Relaxed surfaces of CsHf2Sb2N (P4/mmm)

Miller indices refer to the conventional cell with roughly a = 4.4 Å, c = 8.8 Å. A slab's termination, or an adsorbate's site, needn't be the most stable one. Unless it was free, the lattice is the bulk crystal's, which may come from another functional.

A (001) slab (4 Cs, 8 Hf, 4 N and 8 Sb atoms), relaxed in r2SCAN:
24
Lattice="6.2163 0 0 0 6.2163 0 0 0 33.9229" pbc="T T F"
Cs 0 0 8.559
Sb 3.108 0 10.554
Sb 0 3.108 10.554
N 0 0 12.563
Hf 1.556 1.556 12.571
Hf 4.66 1.556 12.571
N 3.108 3.108 12.58
Hf 1.556 4.66 12.571
Hf 4.66 4.66 12.571
Sb 3.108 0 14.582
Sb 0 3.108 14.582
Cs 0 0 16.961
Cs 3.108 3.108 16.961
Sb 3.108 0 19.341
Sb 0 3.108 19.341
N 3.108 3.108 21.343
N 0 0 21.36
Hf 1.556 1.556 21.352
Hf 4.66 1.556 21.352
Hf 1.556 4.66 21.352
Hf 4.66 4.66 21.352
Sb 3.108 0 23.369
Sb 0 3.108 23.369
Cs 0 0 25.364

A (001) slab with Cs beyond the crystal's formula (2 Cs, 2 Hf, 1 N and 2 Sb atoms), relaxed in r2SCAN:
7
Lattice="4.3956 0 0 0 4.3956 0 0 0 25.1515" pbc="T T F"
Cs 0 0 8.588
Sb 2.198 2.198 10.546
N 0 0 12.576
Hf 2.198 0 12.576
Hf 0 2.198 12.576
Sb 2.198 2.198 14.605
Cs 0 0 16.564
